Relaxed surfaces of Sr3Mg4N4O (P2/m)

Miller indices refer to the conventional cell with roughly a = 6.2 Å, b = 3.6 Å, c = 8.3 Å, beta = 109.7°. A slab's termination, or an adsorbate's site, needn't be the most stable one. Unless it was free, the lattice is the bulk crystal's, which may come from another functional.

A (10-3) slab (16 Mg, 16 N, 4 O and 12 Sr atoms), relaxed in r2SCAN:
48
Lattice="3.5716 0 0 0 17.7672 0 0 0 25.5214" pbc="T T F"
Mg 1.786 3.974 7.858
Mg 0 14.667 7.87
N 1.786 15.612 8.345
Sr 0 0.057 8.393
N 0 4.881 8.437
Sr 1.786 10.745 8.403
O 0 8.883 8.545
Sr 1.786 7.061 8.665
N 0 12.726 8.824
N 1.786 2.032 8.882
Mg 0 2.96 9.444
Mg 1.786 13.656 9.476
Mg 1.786 16.149 10.393
Mg 0 9.074 10.547
N 0 17.093 11.04
N 1.786 10.029 11.183
Sr 1.786 5.023 11.253
Sr 1.786 1.307 11.45
O 0 3.18 11.426
Sr 0 12.079 11.393
N 0 7.112 11.496
N 1.786 14.181 11.547
Mg 0 15.168 12.097
Mg 1.786 8.054 12.207
Mg 1.786 10.46 13.315
Mg 0 3.346 13.424
N 1.786 4.333 13.974
N 0 11.402 14.026
Sr 0 6.434 14.129
O 0 15.334 14.095
Sr 1.786 17.207 14.072
N 1.786 8.484 14.338
Sr 1.786 13.49 14.268
N 0 1.421 14.481
Mg 0 9.439 14.975
Mg 1.786 2.365 15.128
Mg 1.786 4.857 16.045
Mg 0 15.554 16.078
N 1.786 16.481 16.64
N 0 5.788 16.698
Sr 1.786 11.452 16.857
O 0 9.631 16.977
Sr 0 0.689 17.129
Sr 1.786 7.769 17.118
N 0 13.633 17.084
N 1.786 2.902 17.176
Mg 0 3.847 17.652
Mg 1.786 14.54 17.663

A (10-2) slab (24 Mg, 24 N, 6 O and 18 Sr atoms), relaxed in r2SCAN:
72
Lattice="7.1432 0 0 0 12.4117 0 0 0 27.5575" pbc="T T F"
Sr 3.572 6.93 7.674
Mg 3.572 4.018 7.842
Mg 0 4.468 7.863
N 1.894 5.21 8.145
N 5.25 5.21 8.145
Sr 1.776 0.649 9.214
Sr 5.367 0.649 9.214
N 0 2.676 9.238
N 3.572 2.553 9.276
Mg 1.783 3.715 9.671
Mg 5.36 3.715 9.671
O 0 11.301 9.776
O 3.572 11.31 9.752
Mg 1.641 6.419 9.91
Mg 5.502 6.419 9.91
N 3.572 7.422 10.154
Sr 1.781 9.596 10.383
Sr 5.362 9.596 10.383
N 0 7.47 10.693
N 1.785 4.691 11.556
N 5.358 4.691 11.556
Mg 3.572 5.773 11.736
Mg 0 11.943 11.679
Mg 3.572 11.945 11.655
Sr 0 2.612 11.853
Sr 3.572 2.593 11.862
Mg 0 5.727 11.927
N 1.783 0.577 12.091
N 5.36 0.577 12.091
N 0 10.231 13.009
N 3.572 10.196 12.951
Sr 1.73 8.105 13.224
Sr 5.413 8.105 13.224
Mg 1.794 11.282 13.491
Mg 5.349 11.282 13.491
O 3.572 6.432 13.679
O 0 6.302 13.879
Mg 1.778 1.452 14.067
Mg 5.366 1.452 14.067
Sr 1.842 4.628 14.333
Sr 5.301 4.628 14.333
N 3.572 2.503 14.549
N 0 2.538 14.607
N 1.788 12.157 15.467
N 5.355 12.157 15.467
Mg 3.572 7.007 15.63
Sr 0 10.141 15.695
Sr 3.572 10.121 15.705
Mg 0 6.961 15.822
Mg 0 0.788 15.903
Mg 3.572 0.79 15.879
N 1.786 8.043 16.002
N 5.357 8.043 16.002
N 3.572 5.264 16.865
Sr 1.791 3.138 17.174
Sr 5.352 3.138 17.174
N 0 5.311 17.403
Mg 1.931 6.314 17.647
Mg 5.213 6.314 17.647
O 0 1.423 17.805
O 3.572 1.433 17.782
Mg 1.788 9.019 17.886
Mg 5.355 9.019 17.886
N 3.572 10.057 18.32
N 0 10.181 18.282
Sr 1.795 12.084 18.344
Sr 5.348 12.084 18.344
N 1.678 7.524 19.412
N 5.465 7.524 19.412
Mg 3.572 8.266 19.694
Mg 0 8.716 19.715
Sr 0 5.804 19.883
